Relaxed point defects in Zn2GeTe4 (I-4)

Each is one defect in a periodic cell, named by the atoms that it adds and removes. Nearby atoms may have rearranged, and its site needn't be the most stable one. Unless it was free, the lattice is the bulk crystal's, which may come from another functional.

Te in place of one Zn atom (Ge8Te33Zn15, charge +2), relaxed in r2SCAN:
56
Lattice="-11.8998 0 0 0 -11.8998 0 -5.9499 -5.9499 11.9883" pbc="T T T"
Te -10.076 -10.726 1.459
Te -4.325 -10.498 1.614
Te -7.566 -7.372 1.582
Te -1.751 -7.197 1.563
Te -4.301 -4.592 1.577
Te -10.246 -4.546 1.607
Te -7.543 -1.418 1.585
Te -1.626 -1.439 1.565
Te -11.854 -8.986 2.987
Zn -5.95 -8.923 2.996
Zn -11.899 -2.987 2.975
Zn -5.912 -3.001 3.032
Te -10.39 -13.245 4.401
Te -13.825 -10.815 4.415
Te -7.497 -10.519 4.415
Te -4.433 -7.284 4.414
Te -13.444 -4.568 4.417
Te -4.382 -13.271 4.467
Te -10.045 -6.952 4.484
Te -7.517 -4.543 4.451
Zn -8.949 -14.815 6.038
Ge -11.984 -11.937 6.006
Ge -5.969 -11.881 6.042
Zn -8.865 -8.878 6.015
Zn -3.044 -8.914 6.004
Ge -11.871 -5.876 6.039
Ge -5.962 -5.94 6.045
Zn -14.849 -14.903 6.056
Te -10.594 -10.292 7.508
Te -13.203 -7.568 7.544
Te -7.293 -13.468 7.634
Te -4.617 -10.321 7.635
Te -4.592 -4.383 7.623
Te -13.24 -13.508 7.673
Te -7.266 -7.515 7.672
Te -10.545 -4.325 7.661
Zn -8.975 -11.876 8.909
Zn -14.838 -5.983 8.923
Zn -14.888 -11.908 8.991
Zn -8.918 -5.93 9.003
Te -13.272 -16.253 10.335
Te -16.412 -7.585 10.329
Te -7.362 -16.195 10.418
Te -16.454 -13.531 10.398
Te -10.516 -13.476 10.363
Te -13.332 -10.273 10.372
Te -7.4 -10.295 10.354
Te -10.489 -7.561 10.363
Ge -14.802 -14.871 11.917
Zn -17.79 -11.823 11.936
Zn -5.997 -6.045 11.893
Ge -9.001 -14.876 11.957
Zn -11.931 -11.882 11.954
Ge -14.881 -8.924 11.971
Ge -8.935 -8.934 11.951
Zn -11.875 -5.96 11.963

Te in place of one Zn atom (Ge8Te33Zn15, charge +1, atomic moments summing to 0.6 μB), relaxed in r2SCAN:
56
Lattice="-11.8998 0 0 0 -11.8998 0 -5.9499 -5.9499 11.9883" pbc="T T T"
Te -10.03 -10.749 1.378
Te -4.316 -10.472 1.594
Te -7.576 -7.369 1.563
Te -1.713 -7.256 1.56
Te -10.279 -4.558 1.576
Te -4.301 -4.585 1.587
Te -7.522 -1.463 1.584
Te -1.625 -1.427 1.557
Zn -5.957 -8.924 2.977
Zn -11.9 -2.989 2.958
Zn -5.907 -3.018 3.006
Te -11.539 -9.273 3.346
Te -4.409 -13.256 4.421
Te -10.398 -13.243 4.395
Te -7.515 -10.497 4.414
Te -4.443 -7.272 4.401
Te -13.45 -4.572 4.399
Te -7.514 -4.528 4.439
Te -13.796 -10.765 4.454
Te -10.054 -6.952 4.53
Zn -8.959 -14.818 6.025
Ge -12.005 -11.958 6.019
Ge -5.979 -11.882 6.015
Zn -8.865 -8.865 6.041
Zn -3.056 -8.872 6.015
Ge -11.885 -5.864 6.047
Ge -5.973 -5.931 6.037
Zn -14.871 -2.985 6.006
Te -10.609 -10.295 7.503
Te -7.317 -13.447 7.622
Te -4.621 -10.324 7.615
Te -13.222 -7.541 7.562
Te -4.594 -4.362 7.598
Te -13.265 -13.537 7.667
Te -7.244 -7.51 7.689
Te -10.547 -4.325 7.668
Zn -8.981 -11.844 8.923
Zn -14.862 -5.959 8.928
Zn -14.894 -11.915 8.974
Zn -8.912 -5.93 9.007
Te -13.27 -16.252 10.335
Te -10.519 -13.467 10.341
Te -7.399 -10.259 10.346
Te -16.418 -7.587 10.329
Te -7.38 -16.182 10.406
Te -16.474 -13.51 10.37
Te -13.331 -10.288 10.36
Te -10.495 -7.549 10.369
Ge -14.828 -14.853 11.885
Zn -6.01 -6.017 11.877
Ge -8.968 -14.81 11.969
Zn -11.909 -11.884 11.954
Zn -5.983 -11.877 11.952
Ge -14.879 -8.937 11.966
Ge -8.949 -8.932 11.958
Zn -11.878 -5.952 11.983

Zn in place of one Te atom (Ge8Te31Zn17, charge +2), loosely relaxed in r2SCAN:
56
Lattice="-11.8998 0 0 0 -11.8998 0 -5.9499 -5.9499 11.9883" pbc="T T T"
Ge -8.939 -8.925 0.003
Zn -5.953 -5.956 0.034
Ge -8.882 -3.012 0.044
Ge -3.017 -2.974 0.037
Zn -11.888 -0.028 0.004
Ge -2.992 -8.973 0.053
Zn -11.833 -5.939 0.055
Te -10.22 -10.561 1.612
Te -4.349 -10.555 1.624
Te -7.595 -7.358 1.599
Te -1.638 -7.342 1.603
Te -4.313 -4.581 1.644
Te -7.551 -1.424 1.613
Te -1.638 -1.395 1.591
Te -10.244 -4.54 1.684
Zn -12.054 -9.127 2.784
Zn -5.962 -8.934 2.943
Zn -6 -3.041 3.002
Zn -11.886 -2.913 2.99
Te -13.619 -10.618 4.301
Te -4.429 -13.319 4.409
Te -10.402 -13.161 4.432
Te -7.498 -10.575 4.416
Te -4.449 -7.278 4.376
Te -13.432 -4.578 4.361
Te -7.58 -4.611 4.447
Te -10.472 -7.594 4.602
Zn -8.362 -8.602 5.806
Zn -3.052 -8.938 5.898
Zn -14.789 -14.838 5.991
Zn -8.975 -14.799 5.969
Ge -5.892 -11.9 6.035
Ge -5.919 -5.885 6.025
Ge -11.901 -5.833 6.045
Ge -11.919 -11.747 6.056
Zn -11.602 -9.367 6.24
Te -13.201 -7.582 7.544
Te -7.258 -13.51 7.579
Te -13.215 -13.403 7.611
Te -4.581 -10.303 7.612
Te -4.469 -4.394 7.594
Te -10.531 -4.322 7.633
Te -7.184 -7.439 7.74
Zn -14.869 -11.894 9.004
Zn -8.944 -5.913 9.044
Zn -14.922 -5.949 9.15
Zn -8.544 -12.222 9.425
Te -13.3 -16.243 10.412
Te -7.356 -16.222 10.428
Te -10.502 -13.553 10.418
Te -16.438 -13.494 10.401
Te -13.286 -10.297 10.392
Te -7.326 -10.233 10.443
Te -16.416 -7.624 10.432
Te -10.488 -7.601 10.35
Zn -11.889 -6.001 11.973

Zn in place of one Te atom (Ge8Te31Zn17, charge +1, atomic moments summing to 0.6 μB), relaxed in r2SCAN:
56
Lattice="-11.8998 0 0 0 -11.8998 0 -5.9499 -5.9499 11.9883" pbc="T T T"
Ge -8.945 -8.939 0.005
Ge -8.876 -3.021 0.047
Ge -3.027 -2.969 0.028
Ge -2.975 -8.98 0.053
Zn -5.95 -5.969 0.065
Zn -11.833 -5.938 0.063
Te -10.223 -10.597 1.592
Te -4.356 -10.553 1.618
Te -7.608 -7.373 1.614
Te -1.612 -7.36 1.613
Te -4.302 -4.585 1.643
Te -7.534 -1.43 1.611
Te -1.642 -1.401 1.584
Te -10.261 -4.529 1.697
Zn -12.004 -9.132 2.807
Zn -5.97 -8.943 2.952
Zn -5.967 -3.033 3.005
Zn -11.923 -2.924 3.023
Te -13.61 -10.615 4.3
Te -4.408 -13.324 4.413
Te -10.418 -13.155 4.426
Te -7.482 -10.604 4.411
Te -4.45 -7.273 4.363
Te -13.466 -4.567 4.372
Te -7.565 -4.594 4.438
Te -10.44 -7.626 4.543
Zn -8.341 -8.605 5.742
Zn -3.061 -8.937 5.893
Zn -14.777 -14.838 5.997
Zn -8.987 -14.8 5.96
Ge -5.915 -5.877 6.021
Ge -5.88 -11.915 6.052
Ge -11.899 -11.714 6.076
Ge -11.894 -5.838 6.09
Zn -11.648 -9.305 6.222
Te -7.303 -13.509 7.576
Te -13.212 -13.391 7.612
Te -4.569 -10.29 7.611
Te -13.307 -7.628 7.572
Te -4.483 -4.378 7.602
Te -7.204 -7.437 7.71
Te -10.491 -4.233 7.677
Zn -14.864 -11.886 8.999
Zn -8.95 -5.882 9.022
Zn -14.915 -5.953 9.126
Zn -8.565 -12.212 9.419
Te -10.487 -7.594 10.324
Te -13.302 -16.246 10.403
Te -7.337 -16.236 10.43
Te -16.436 -13.487 10.403
Te -10.506 -13.54 10.448
Te -13.276 -10.328 10.42
Te -7.328 -10.235 10.444
Te -16.408 -7.631 10.424
Zn -17.837 -6.003 11.981
Zn -11.884 -6.003 11.96

Zn in place of one Ge atom (Ge7Te32Zn17, charge -2), relaxed in r2SCAN:
56
Lattice="-11.8998 0 0 0 -11.8998 0 -5.9499 -5.9499 11.9883" pbc="T T T"
Zn -11.906 -11.906 0.03
Ge -8.955 -8.938 0.014
Ge -3 -8.907 -0.001
Zn -11.899 -5.948 0.001
Ge -8.926 -2.988 0.007
Ge -2.98 -2.964 0.009
Te -10.283 -10.507 1.647
Te -4.322 -10.515 1.598
Te -7.545 -7.372 1.579
Te -1.62 -7.35 1.586
Te -10.265 -4.575 1.6
Te -4.33 -4.552 1.606
Te -7.559 -1.411 1.584
Te -1.605 -1.438 1.63
Zn -11.955 -8.944 3.033
Zn -5.936 -8.947 2.991
Zn -11.834 -2.975 3.047
Zn -5.955 -2.972 2.991
Te -10.34 -13.267 4.391
Te -4.404 -13.257 4.398
Te -13.461 -10.521 4.393
Te -7.519 -10.521 4.397
Te -10.358 -7.302 4.41
Te -4.403 -7.324 4.419
Te -13.469 -4.581 4.397
Te -7.502 -4.574 4.407
Zn -8.96 -14.828 5.94
Zn -14.832 -8.977 5.95
Zn -14.825 -14.831 6.036
Zn -11.908 -11.903 6.005
Ge -5.964 -11.895 5.995
Zn -8.962 -8.945 6.045
Ge -11.914 -5.943 6.003
Ge -5.954 -5.949 5.992
Te -13.259 -13.493 7.611
Te -7.305 -13.47 7.599
Te -10.532 -10.315 7.589
Te -4.602 -10.335 7.587
Te -13.241 -7.541 7.606
Te -7.283 -7.52 7.597
Te -10.549 -4.372 7.587
Te -4.586 -4.394 7.575
Zn -14.879 -11.976 8.919
Zn -8.935 -11.828 8.928
Zn -14.863 -5.958 8.965
Zn -8.94 -5.964 8.956
Te -10.477 -13.487 10.35
Te -7.398 -16.255 10.406
Te -13.335 -16.242 10.411
Te -16.458 -13.513 10.399
Te -13.358 -10.304 10.364
Te -7.362 -10.275 10.416
Te -16.429 -7.544 10.403
Te -10.491 -7.544 10.398
Zn -11.901 -17.843 11.986
Zn -11.893 -11.891 11.951

Ge in place of one Te atom (Ge9Te31Zn16, charge -2), relaxed in r2SCAN:
56
Lattice="-11.8998 0 0 0 -11.8998 0 -5.9499 -5.9499 11.9883" pbc="T T T"
Zn -6.019 -11.893 0.062
Ge -2.953 -9.014 0.095
Zn -11.876 -5.888 0.071
Te -7.498 -7.241 1.456
Te -4.356 -4.494 1.534
Te -10.217 -10.428 1.621
Te -1.61 -7.385 1.623
Te -7.635 -1.414 1.572
Te -1.622 -1.341 1.577
Te -4.396 -10.527 1.7
Te -10.359 -4.528 1.708
Zn -6.032 -2.94 2.937
Zn -11.917 -8.952 3.045
Zn -6.058 -8.889 3.003
Zn -11.952 -2.944 2.99
Te -13.534 -4.579 4.346
Te -4.479 -13.262 4.386
Te -10.411 -13.216 4.4
Te -4.458 -7.299 4.412
Te -7.555 -4.588 4.37
Te -13.455 -10.574 4.45
Te -10.366 -7.35 4.472
Te -7.637 -10.392 4.557
Zn -8.927 -14.814 5.94
Zn -3.117 -3.039 5.935
Ge -6 -11.842 5.986
Zn -2.97 -8.91 5.97
Ge -6.05 -5.982 6.016
Ge -11.934 -5.888 5.961
Ge -11.891 -11.912 6.145
Zn -9.367 -8.915 6.378
Te -13.321 -13.668 7.484
Te -7.287 -13.459 7.584
Te -4.545 -10.343 7.595
Te -7.369 -7.564 7.642
Te -13.237 -7.484 7.572
Te -4.661 -4.439 7.607
Te -10.519 -4.347 7.56
Ge -10.582 -10.601 7.779
Zn -14.621 -11.863 8.819
Zn -8.98 -11.949 8.981
Zn -14.92 -5.997 9.019
Zn -8.829 -5.852 8.984
Te -12.616 -10.331 9.667
Te -13.352 -16.236 10.397
Te -10.368 -13.66 10.401
Te -16.304 -13.286 10.372
Te -7.406 -10.313 10.406
Te -16.372 -7.616 10.444
Te -10.432 -7.395 10.406
Te -7.269 -16.202 10.467
Zn -11.77 -11.867 11.738
Ge -14.662 -9.203 11.871
Ge -14.872 -14.796 11.958
Ge -8.917 -8.86 11.964
Zn -17.723 -5.992 11.986

Ge in place of one Zn atom (Ge9Te32Zn15, charge +2), relaxed in r2SCAN:
56
Lattice="-11.8998 0 0 0 -11.8998 0 -5.9499 -5.9499 11.9883" pbc="T T T"
Te -10.242 -10.54 1.635
Te -4.318 -10.522 1.626
Te -7.557 -7.345 1.604
Te -1.637 -7.332 1.611
Te -4.318 -4.567 1.592
Te -10.24 -4.538 1.627
Te -7.578 -1.382 1.572
Te -1.632 -1.42 1.606
Ge -11.901 -8.937 2.96
Zn -5.946 -8.932 2.985
Zn -11.899 -2.984 2.98
Zn -5.951 -2.972 2.987
Te -10.339 -13.264 4.39
Te -4.397 -13.25 4.412
Te -13.461 -10.53 4.379
Te -7.495 -10.544 4.389
Te -10.35 -7.32 4.374
Te -4.417 -7.287 4.389
Te -13.481 -4.574 4.376
Te -7.521 -4.583 4.396
Zn -8.901 -14.861 5.995
Ge -11.853 -11.931 6.023
Ge -5.954 -11.899 6.011
Zn -8.876 -8.977 6.011
Zn -3.009 -8.854 6.004
Ge -11.964 -5.919 6.009
Ge -5.966 -5.944 6.005
Zn -2.98 -2.979 6.001
Te -13.243 -13.476 7.604
Te -7.278 -13.485 7.615
Te -10.547 -10.32 7.598
Te -4.572 -10.329 7.575
Te -13.231 -7.544 7.61
Te -7.304 -7.529 7.6
Te -10.537 -4.395 7.569
Te -4.602 -4.381 7.591
Zn -14.874 -11.898 8.985
Zn -8.908 -11.906 8.97
Zn -14.882 -5.955 8.964
Zn -8.919 -5.953 8.986
Te -13.332 -16.228 10.386
Te -7.367 -16.213 10.405
Te -16.451 -13.514 10.391
Te -10.489 -13.494 10.381
Te -13.338 -10.263 10.38
Te -7.373 -10.289 10.405
Te -10.484 -7.553 10.38
Te -16.444 -7.542 10.382
Zn -11.884 -17.837 11.968
Ge -8.983 -14.911 11.972
Ge -14.843 -14.826 11.972
Zn -11.918 -11.883 11.962
Zn -17.779 -11.84 11.973
Ge -14.893 -8.912 11.978
Ge -8.935 -8.92 11.983
Zn -6.005 -5.994 11.966

Ge in place of one Zn atom (Ge9Te32Zn15, charge +1, atomic moments summing to 0.6 μB), relaxed in r2SCAN:
56
Lattice="-11.8998 0 0 0 -11.8998 0 -5.9499 -5.9499 11.9883" pbc="T T T"
Te -10.181 -10.591 1.533
Te -4.313 -10.51 1.617
Te -7.567 -7.371 1.583
Te -1.674 -7.3 1.575
Te -10.257 -4.553 1.602
Te -4.319 -4.555 1.611
Te -7.564 -1.4 1.584
Te -1.611 -1.421 1.585
Ge -11.885 -8.956 2.983
Zn -5.948 -8.932 2.983
Zn -11.893 -2.987 2.981
Zn -5.946 -2.974 2.995
Te -10.358 -13.251 4.397
Te -4.407 -13.252 4.415
Te -13.561 -10.594 4.435
Te -7.506 -10.531 4.395
Te -4.418 -7.296 4.402
Te -10.292 -7.23 4.443
Te -13.465 -4.574 4.392
Te -7.517 -4.572 4.396
Zn -14.876 -14.873 6
Zn -8.92 -14.861 5.994
Ge -11.905 -11.922 6.02
Ge -5.965 -11.895 6.012
Zn -8.883 -8.941 6.016
Zn -3.011 -8.875 6.022
Ge -11.925 -5.905 6.027
Ge -5.971 -5.943 6.006
Te -13.247 -13.491 7.621
Te -7.293 -13.483 7.61
Te -10.549 -10.326 7.582
Te -4.608 -10.323 7.601
Te -13.224 -7.537 7.602
Te -7.292 -7.521 7.624
Te -10.544 -4.358 7.607
Te -4.594 -4.384 7.587
Zn -14.88 -11.896 8.973
Zn -8.918 -11.899 8.971
Zn -14.865 -5.955 8.962
Zn -8.928 -5.944 8.983
Te -13.288 -16.234 10.352
Te -7.377 -16.213 10.396
Te -16.436 -13.516 10.377
Te -10.493 -13.485 10.38
Te -13.331 -10.281 10.388
Te -7.377 -10.278 10.394
Te -16.429 -7.56 10.364
Te -10.484 -7.554 10.381
Ge -14.835 -14.871 11.94
Zn -5.979 -5.985 11.938
Ge -8.967 -14.882 11.975
Zn -17.811 -11.876 11.961
Zn -11.903 -11.884 11.983
Ge -14.88 -8.916 11.983
Ge -8.939 -8.924 11.987
Zn -11.886 -5.944 11.976
